Relaxed surfaces of ScCu2 (I4/mmm)

Miller indices refer to the conventional cell with roughly a = 3.2 Å, c = 8.2 Å. A slab's termination, or an adsorbate's site, needn't be the most stable one. Unless it was free, the lattice is the bulk crystal's, which may come from another functional.

A (110) slab (14 Cu and 7 Sc atoms), relaxed in PBEsol:
21
Lattice="4.5981 0 0 -2.2991 4.1212 0 0 0 28.6944" pbc="T T F"
Sc 0 0 7.309
Cu 2.299 1.413 7.596
Cu 0 2.709 7.596
Cu 0 1.381 9.713
Cu 2.299 2.74 9.713
Sc 2.299 0 9.776
Cu 2.299 1.446 12.047
Cu 0 2.675 12.047
Sc 0 0 12.055
Sc 2.299 0 14.347
Cu 0 1.438 14.347
Cu 2.299 2.684 14.347
Sc 0 0 16.639
Cu 2.299 1.446 16.647
Cu 0 2.675 16.647
Sc 2.299 0 18.918
Cu 0 1.381 18.982
Cu 2.299 2.74 18.982
Cu 2.299 1.413 21.099
Cu 0 2.709 21.099
Sc 0 0 21.385

A (112) slab (16 Cu and 8 Sc atoms), relaxed in PBEsol:
24
Lattice="4.5981 0 0 0 4.7191 0 0 0 30.3534" pbc="T T F"
Cu 0 2.211 7.817
Sc 2.299 3.766 8.012
Cu 0 0.073 9
Cu 2.299 1.399 9.253
Sc 0 2.483 10.252
Cu 2.299 3.883 10.626
Cu 0 0.058 11.616
Sc 2.299 1.428 12.084
Cu 0 2.556 13.016
Cu 2.299 3.795 13.314
Sc 0 0.208 14.253
Cu 2.299 1.576 14.729
Cu 0 2.501 15.624
Sc 2.299 3.869 16.101
Cu 0 0.282 17.04
Cu 2.299 1.521 17.337
Sc 0 2.649 18.269
Cu 2.299 4.018 18.738
Cu 0 0.194 19.728
Sc 2.299 1.594 20.102
Cu 0 2.678 21.1
Cu 2.299 4.004 21.353
Sc 0 0.31 22.342
Cu 2.299 1.866 22.537

A (103) slab (14 Cu and 7 Sc atoms), relaxed in PBEsol:
21
Lattice="3.2514 0 0 -1.6257 6.3852 0 0 0 27.5861" pbc="T T F"
Sc 1.626 3.79 7.45
Cu 0 1.486 7.56
Cu 0 5.971 7.678
Cu 1.626 5.57 9.547
Sc 1.626 1.408 9.628
Cu 0 3.589 9.595
Cu 1.626 3.153 11.634
Sc 0 5.305 11.695
Cu 0 1.088 11.771
Cu 1.626 0.658 13.749
Sc 0 2.837 13.793
Cu 1.626 5.015 13.837
Cu 0 4.585 15.815
Sc 0 0.368 15.891
Cu 1.626 2.52 15.952
Cu 1.626 0.103 18.039
Cu 0 2.084 17.991
Sc 1.626 4.265 17.958
Cu 1.626 6.088 19.908
Cu 0 4.187 20.026
Sc 1.626 1.883 20.136

A (316) slab (26 Cu and 13 Sc atoms), relaxed in PBEsol:
39
Lattice="6.5889 0 0 -0.1711 8.0328 0 0 0 24.8521" pbc="T T F"
Sc 1.76 4.237 7.55
Cu 1.071 7.157 7.698
Cu 1.751 1.573 7.853
Sc 5.749 1.799 8.149
Cu 5.696 4.53 8.357
Cu 5.449 6.972 8.551
Cu 3.442 2.807 9.055
Cu 3.457 5.357 9.184
Sc 3.135 7.98 9.18
Cu 0.872 3.124 9.821
Cu 0.762 0.54 9.902
Sc 0.811 5.898 9.986
Cu 5.106 1.246 10.722
Sc 5.028 3.923 10.809
Cu 4.825 6.667 10.904
Sc 2.58 1.9 11.52
Cu 2.5 4.59 11.551
Cu 2.466 7.204 11.725
Cu 0.096 2.558 12.326
Sc 0 7.896 12.426
Cu 0.075 5.201 12.526
Cu 4.294 0.555 13.127
Cu 4.26 3.17 13.301
Sc 4.18 5.859 13.332
Cu 1.935 1.093 13.949
Sc 1.732 3.836 14.043
Cu 1.654 6.514 14.13
Sc 5.949 1.862 14.866
Cu 5.998 7.22 14.95
Cu 5.888 4.636 15.031
Cu 3.303 2.403 15.668
Sc 3.454 7.812 15.672
Cu 3.318 4.952 15.797
Cu 1.311 0.787 16.302
Cu 1.064 3.229 16.495
Sc 1.011 5.961 16.703
Cu 5.009 6.187 16.999
Cu 5.689 0.603 17.154
Sc 5 3.522 17.303

A (323) slab (48 Cu and 24 Sc atoms), relaxed in PBEsol:
72
Lattice="8.0347 0 0 -3.6665 12.6574 0 0 0 25.2203" pbc="T T F"
Sc 0.462 10.34 7.478
Cu 3.326 10.495 7.808
Cu -2.186 10.135 7.873
Sc 6.28 1.747 8.248
Sc 4.358 8.08 8.324
Cu 1.688 8.192 8.373
Cu -0.863 8.184 8.492
Cu 3.566 1.654 8.566
Cu 1.077 2.281 8.657
Sc 0.299 5.851 8.888
Cu 1.108 12.295 9.115
Sc -1.741 12.376 9.117
Cu 5.694 5.989 9.352
Cu 3.653 12.328 9.372
Cu 2.914 6.222 9.452
Cu 6.843 3.784 9.827
Sc 4.089 3.888 9.863
Cu -0.451 10.171 10.038
Sc 2.279 10.115 10.07
Cu 4.939 10.213 10.147
Cu 1.432 3.964 10.312
Cu 5.328 1.602 10.731
Cu 0.841 7.892 10.68
Sc 0.032 1.696 10.923
Cu 2.716 1.725 10.885
Sc -1.819 7.996 10.939
Cu 3.543 8.015 11.089
Cu -0.541 5.651 11.463
Cu 4.836 5.814 11.71
Sc 0.261 12.116 11.738
Cu -2.444 12.088 11.787
Cu 2.959 12.194 11.758
Sc 2.146 5.883 11.886
Cu 3.368 3.551 12.525
Sc 6.062 3.561 12.475
Cu 1.497 9.795 12.513
Cu 0.757 3.742 12.707
Cu -1.113 9.987 12.695
Sc 4.227 9.976 12.745
Sc 0.109 7.654 13.334
Cu 4.698 1.449 13.433
Cu 7.33 1.343 13.463
Sc 1.993 1.421 13.482
Cu 5.453 7.723 13.51
Cu 2.795 7.886 13.757
Cu -1.289 5.522 14.131
Sc 4.073 5.541 14.281
Cu -0.461 11.812 14.335
Sc 2.222 11.841 14.298
Cu 1.413 5.646 14.54
Cu -3.074 11.936 14.489
Cu 0.822 9.573 14.908
Cu 5.35 3.324 15.074
Sc -0.025 3.422 15.15
Cu 2.705 3.367 15.183
Sc -1.835 9.65 15.357
Cu 3.446 9.753 15.394
Cu 6.635 1.209 15.848
Cu -0.66 7.315 15.768
Cu 4.595 7.548 15.869
Cu 1.146 1.242 16.106
Sc 3.995 1.162 16.104
Sc 1.955 7.686 16.332
Cu 1.177 11.257 16.563
Cu 3.117 5.353 16.728
Cu -1.312 11.883 16.654
Cu 0.566 5.345 16.847
Sc 5.931 5.457 16.896
Sc 4.009 11.791 16.972
Cu 4.44 3.402 17.347
Cu 6.963 3.042 17.412
Sc 1.792 3.197 17.742

A (323) slab (72 Cu and 36 Sc atoms), relaxed in PBEsol:
108
Lattice="8.0347 0 0 -3.6665 12.6574 0 0 0 30.361" pbc="T T F"
Sc 0.536 10.262 7.447
Cu -2.155 10.096 7.789
Cu 3.365 10.593 7.898
Sc 6.355 1.728 8.273
Sc 4.296 8.087 8.265
Cu -0.9 8.127 8.42
Cu 3.613 1.598 8.535
Cu 1.644 8.148 8.526
Cu 1.143 2.289 8.694
Sc 0.286 5.845 8.996
Cu 1.141 12.249 9.038
Sc -1.778 12.356 9.039
Cu 5.647 5.969 9.276
Cu 2.932 6.159 9.427
Cu 3.635 12.331 9.548
Sc 4.076 3.835 9.838
Cu 6.823 3.801 9.898
Cu -0.461 10.148 9.923
Cu 4.946 10.156 10.062
Sc 2.259 10.117 10.156
Cu 1.425 3.935 10.379
Cu 5.343 1.59 10.71
Cu 2.705 1.679 10.832
Sc -1.805 7.939 10.874
Cu 0.83 7.949 10.856
Sc 0.023 1.713 10.985
Cu 3.567 7.972 10.978
Cu -0.55 5.685 11.597
Cu 4.806 5.762 11.639
Cu -2.437 12.062 11.664
Sc 0.273 12.104 11.67
Sc 2.128 5.871 11.884
Cu 2.95 12.251 11.916
Cu 3.352 3.528 12.466
Sc 6.058 3.578 12.533
Cu -1.103 9.957 12.474
Cu 1.474 9.896 12.724
Sc 4.219 9.965 12.655
Cu 0.728 3.72 12.779
Cu 4.699 1.415 13.314
Sc 1.973 1.394 13.436
Cu 5.424 7.647 13.385
Sc 0.115 7.72 13.488
Cu 7.285 1.407 13.62
Cu 2.848 7.851 13.552
Cu -1.237 5.554 14.23
Cu -0.454 11.783 14.23
Sc 4.089 5.502 14.266
Cu -3.077 11.936 14.31
Sc 2.24 11.874 14.415
Cu 1.371 5.532 14.482
Cu 5.337 3.277 15.12
Cu 2.695 3.368 15.068
Sc -1.825 9.649 15.091
Cu 0.865 9.733 15.241
Sc -0.008 3.361 15.27
Cu 3.506 9.642 15.293
Sc 3.961 1.136 15.946
Cu 4.831 7.478 15.879
Cu 1.243 1.075 16.051
Cu 6.656 1.228 16.131
Cu -0.596 7.456 16.131
Sc 2.112 7.508 16.095
Cu -1.083 11.603 16.741
Cu 3.354 5.159 16.809
Sc 6.086 5.29 16.873
Sc 4.228 11.617 16.925
Cu 0.777 5.364 16.976
Cu 1.502 11.595 17.047
Cu 4.727 3.114 17.637
Cu -2.561 9.291 17.582
Sc 1.983 3.045 17.706
Sc 0.144 9.432 17.828
Cu -0.73 3.053 17.887
Cu 2.849 9.482 17.895
Cu 3.252 0.759 18.445
Sc 4.073 7.14 18.477
Cu 0.603 0.948 18.697
Sc 5.929 0.906 18.691
Cu 1.395 7.248 18.722
Cu -1.284 7.326 18.764
Cu 2.635 5.038 19.383
Sc -1.856 11.297 19.376
Sc -0.029 5.071 19.487
Cu 5.371 5.061 19.506
Cu 3.496 11.331 19.529
Cu 0.859 11.42 19.651
Cu 4.777 9.075 19.982
Sc 3.942 2.894 20.205
Cu 1.255 2.855 20.299
Cu 6.663 2.862 20.438
Cu -0.622 9.21 20.463
Sc 2.125 9.176 20.523
Cu 2.566 0.679 20.813
Cu 3.269 6.851 20.934
Cu 0.554 7.041 21.085
Sc -0.055 0.654 21.322
Cu 5.06 0.761 21.323
Sc 5.916 7.165 21.365
Cu -2.977 10.721 21.667
Cu 4.557 4.862 21.836
Cu 2.588 11.412 21.826
Cu -0.933 4.884 21.941
Sc 1.906 4.923 22.096
Sc -0.153 11.282 22.088
Cu 2.836 2.417 22.463
Cu 0.322 2.914 22.572
Sc 5.666 2.748 22.914

A (104) slab (48 Cu and 24 Sc atoms), relaxed in PBEsol:
72
Lattice="3.2514 0 0 0 30.7948 0 0 0 25.343" pbc="T T F"
Sc 0 0.115 7.512
Cu 1.626 2.125 7.98
Cu 0 4.003 8.119
Cu 1.626 17.341 8.145
Sc 1.626 6.261 8.246
Cu 0 19.26 8.176
Sc 1.626 21.556 8.334
Cu 0 8.411 8.717
Cu 1.626 10.333 8.831
Cu 0 23.704 8.805
Cu 1.626 25.622 8.918
Sc 0 12.652 9.009
Sc 0 27.953 9.106
Cu 1.626 14.845 9.513
Cu 1.626 30.143 9.488
Cu 0 1.409 9.802
Cu 0 16.695 9.829
Sc 1.626 3.593 10.152
Sc 1.626 18.898 10.199
Cu 0 5.768 10.346
Cu 0 21.077 10.424
Cu 1.626 7.75 10.53
Cu 1.626 23.071 10.612
Sc 0 9.946 10.863
Sc 0 25.28 10.948
Cu 1.626 12.116 11.108
Cu 1.626 27.464 11.203
Cu 0 14.085 11.299
Cu 0 29.455 11.357
Sc 1.626 0.806 11.852
Sc 1.626 16.202 11.908
Cu 0 2.944 12.209
Cu 1.626 5.067 12.321
Cu 0 18.317 12.289
Cu 1.626 20.395 12.391
Sc 0 7.194 12.635
Sc 0 22.52 12.708
Cu 1.626 9.32 12.952
Cu 1.626 24.647 13.022
Cu 0 11.397 13.054
Cu 0 26.771 13.135
Sc 1.626 13.513 13.435
Sc 1.626 28.908 13.491
Cu 0 0.259 13.986
Cu 0 15.63 14.044
Cu 1.626 2.251 14.14
Cu 1.626 17.598 14.235
Sc 0 4.435 14.395
Sc 0 19.769 14.48
Cu 1.626 6.644 14.731
Cu 1.626 21.965 14.813
Cu 0 8.637 14.919
Cu 0 23.947 14.997
Sc 1.626 10.816 15.144
Sc 1.626 26.122 15.191
Cu 0 13.02 15.514
Cu 0 28.306 15.541
Cu 1.626 14.869 15.83
Cu 1.626 30.367 15.855
Sc 0 1.761 16.237
Sc 0 17.062 16.334
Cu 1.626 4.093 16.425
Cu 0 6.011 16.538
Cu 1.626 19.382 16.512
Cu 0 21.304 16.626
Sc 1.626 8.158 17.009
Sc 1.626 23.454 17.097
Cu 0 10.454 17.167
Cu 1.626 12.373 17.198
Cu 0 25.711 17.224
Cu 1.626 27.59 17.363
Sc 0 29.6 17.831

A (321) slab (48 Cu and 24 Sc atoms), relaxed in PBEsol:
72
Lattice="4.7191 0 0 -1.7623 20.5976 0 0 0 25.657" pbc="T T F"
Sc 4.522 0.17 7.537
Cu 2.145 1.438 8.039
Cu 1.792 11.206 8.088
Cu -0.047 2.742 8.24
Sc 2.355 4.061 8.188
Cu -0.547 12.402 8.299
Sc 1.727 13.981 8.319
Cu -0.004 5.311 8.767
Cu -0.616 15.137 8.821
Sc 0.191 7.972 9.029
Cu 2.517 6.655 9.069
Cu 1.87 16.552 9.055
Sc -0.5 17.911 9.063
Cu 1.869 19.173 9.482
Cu 2.561 9.214 9.564
Cu -0.456 20.479 9.782
Cu 0.298 10.504 9.929
Sc 3.618 1.306 10.176
Cu 1.303 2.622 10.348
Sc 2.7 11.763 10.349
Cu 0.323 13.118 10.541
Cu 3.735 3.937 10.588
Cu 2.769 14.451 10.821
Sc 1.387 5.303 10.978
Sc 0.472 15.689 11.115
Cu 3.809 6.581 11.202
Cu 2.832 17.032 11.31
Cu 1.47 7.931 11.451
Cu 0.537 18.375 11.548
Sc 2.907 19.567 11.947
Sc 3.81 9.187 11.958
Cu 2.235 0.29 12.249
Cu 1.441 10.409 12.319
Cu 0.105 1.706 12.535
Cu -0.668 11.822 12.652
Sc 2.454 2.928 12.76
Sc 1.622 13.147 12.897
Cu 0.026 4.253 13.005
Cu -0.747 14.368 13.123
Cu 2.636 5.665 13.338
Cu 1.842 15.784 13.408
Sc 0.266 6.887 13.699
Sc -0.593 17.104 13.711
Cu 1.778 18.297 14.109
Cu 2.607 8.143 14.206
Cu -0.517 19.64 14.347
Sc 3.605 0.385 14.542
Cu 0.268 9.493 14.455
Sc 2.689 10.772 14.679
Cu 1.308 1.624 14.836
Cu 3.754 2.956 15.116
Cu 0.342 12.137 15.069
Sc 1.377 4.311 15.308
Cu 2.774 13.453 15.309
Sc 0.459 14.768 15.481
Cu 3.779 5.57 15.728
Cu 2.771 16.193 15.875
Cu 1.516 6.86 16.093
Cu 0.446 17.499 16.175
Sc 3.886 8.102 16.628
Cu 1.56 9.419 16.588
Sc 2.815 18.761 16.594
Cu 0.445 20.12 16.602
Cu -0.026 0.937 16.836
Cu -0.638 10.763 16.89
Sc 2.35 2.093 17.338
Cu -0.095 3.673 17.358
Cu -0.595 13.333 17.417
Sc 1.722 12.014 17.469
Cu 2.285 4.868 17.569
Cu 1.932 14.636 17.618
Sc -0.445 15.904 18.12

A (001) slab (8 Cu and 4 Sc atoms), relaxed in PBEsol with the first 4 atoms held:
12
Lattice="3.2514 0 0 0 3.2514 0 0 0 29.9492" pbc="T T F"
Cu 0 0 12.821
Sc 1.626 1.626 14.257
Cu 0 0 15.692
Cu 1.626 1.626 16.942
Cu 0 0 7.617
Cu 1.626 1.626 8.611
Sc 0 0 10.139
Cu 1.626 1.626 11.584
Sc 0 0 18.372
Cu 1.626 1.626 19.822
Cu 0 0 21.078
Sc 1.626 1.626 22.443

A (101) slab (10 Cu and 5 Sc atoms), relaxed in PBEsol with the first 5 atoms held:
15
Lattice="3.2514 0 0 -1.6257 4.4303 0 0 0 29.0374" pbc="T T F"
Cu 0 3.976 12.514
Sc 1.626 2.044 13.499
Cu 0 0.112 14.485
Cu 0 2.783 15.538
Sc 1.626 0.851 16.524
Sc 1.626 4.42 7.493
Cu 0 2.507 8.46
Cu 1.626 0.737 9.465
Sc 1.626 3.234 10.49
Cu 0 1.303 11.448
Cu 1.626 3.349 17.5
Cu 0 1.593 18.561
Sc 0 4.068 19.542
Cu 1.626 2.173 20.565
Cu 0 0.423 21.411

A (116) slab (20 Cu and 10 Sc atoms), relaxed in PBEsol:
30
Lattice="4.5981 0 0 0 8.0347 0 0 0 25.6198" pbc="T T F"
Sc 0 4.093 7.53
Cu 0 1.157 7.721
Cu 0 6.709 7.925
Cu 2.299 5.092 8.523
Cu 2.299 7.616 8.471
Sc 2.299 2.242 8.621
Cu 0 5.269 9.899
Sc 0 0.096 10.008
Cu 0 2.743 9.996
Cu 2.299 3.685 10.848
Cu 2.299 1.118 11.013
Sc 2.299 6.305 10.96
Cu 0 1.363 12.308
Sc 0 4.126 12.264
Cu 0 6.763 12.413
Cu 2.299 7.754 13.207
Cu 2.299 5.119 13.312
Sc 2.299 2.356 13.356
Cu 0 5.364 14.607
Sc 0 0.177 14.66
Cu 0 2.797 14.772
Cu 2.299 3.739 15.624
Sc 2.299 6.386 15.612
Cu 2.299 1.213 15.721
Sc 0 4.24 16.998
Cu 0 1.39 17.097
Cu 0 6.901 17.149
Cu 2.299 7.807 17.695
Cu 2.299 5.325 17.899
Sc 2.299 2.389 18.09

A (116) slab (30 Cu and 15 Sc atoms), relaxed in PBEsol:
45
Lattice="4.5981 0 0 0 8.0347 0 0 0 31.5161" pbc="T T F"
Sc 0 4.067 7.51
Cu 0 1.147 7.675
Cu 0 6.7 7.871
Cu 2.299 5.039 8.537
Cu 2.299 7.564 8.463
Sc 2.299 2.2 8.641
Cu 0 5.292 9.859
Sc 0 0.095 9.957
Cu 0 2.769 9.961
Cu 2.299 3.619 10.892
Cu 2.299 1.036 11.047
Sc 2.299 6.26 10.984
Cu 0 1.453 12.224
Sc 0 4.184 12.243
Cu 0 6.838 12.328
Cu 2.299 7.638 13.293
Sc 2.299 2.3 13.392
Cu 2.299 5.043 13.401
Cu 0 5.571 14.544
Sc 0 0.261 14.583
Cu 0 2.967 14.652
Cu 2.299 3.632 15.712
Cu 2.299 1.016 15.804
Sc 2.299 6.342 15.758
Cu 0 1.682 16.864
Sc 0 4.387 16.933
Cu 0 7.113 16.972
Sc 2.299 2.349 18.124
Cu 2.299 7.64 18.115
Cu 2.299 5.045 18.223
Cu 0 5.845 19.189
Sc 0 0.465 19.273
Cu 0 3.196 19.292
Cu 2.299 3.613 20.469
Sc 2.299 6.424 20.533
Cu 2.299 1.03 20.625
Cu 0 1.88 21.556
Sc 0 4.554 21.559
Cu 0 7.392 21.657
Sc 2.299 2.448 22.875
Cu 2.299 7.644 22.979
Cu 2.299 5.12 23.053
Cu 0 5.983 23.645
Cu 0 3.501 23.841
Sc 0 0.582 24.006

A (104) slab (24 Cu and 12 Sc atoms), relaxed in PBEsol with the first 14 atoms held:
36
Lattice="3.2514 0 0 0 15.3974 0 0 0 25.0006" pbc="T T F"
Sc 1.626 10.738 10.589
Cu 0 12.88 10.931
Cu 1.626 14.922 11.116
Sc 0 1.666 11.459
Cu 1.626 3.808 11.801
Cu 0 5.85 11.987
Sc 1.626 7.992 12.329
Cu 0 10.133 12.672
Cu 1.626 12.175 12.857
Sc 0 14.317 13.199
Cu 1.626 1.061 13.542
Cu 0 3.104 13.727
Sc 1.626 5.245 14.07
Cu 0 7.387 14.412
Cu 0 2.886 7.682
Cu 1.626 4.791 7.727
Sc 0 7.074 7.941
Cu 1.626 9.216 8.422
Cu 0 11.133 8.564
Sc 1.626 13.445 8.826
Cu 0 0.231 9.233
Cu 1.626 2.135 9.345
Sc 0 4.374 9.745
Cu 1.626 6.548 10.036
Cu 0 8.543 10.227
Cu 1.626 9.372 14.641
Sc 0 11.536 14.898
Cu 1.626 13.712 15.244
Cu 0 0.392 15.49
Sc 1.626 2.558 15.823
Cu 0 4.871 16.101
Cu 1.626 6.764 16.235
Sc 0 8.871 16.742
Cu 1.626 11.131 16.926
Cu 0 13.017 17.072
Sc 1.626 15.052 17.49
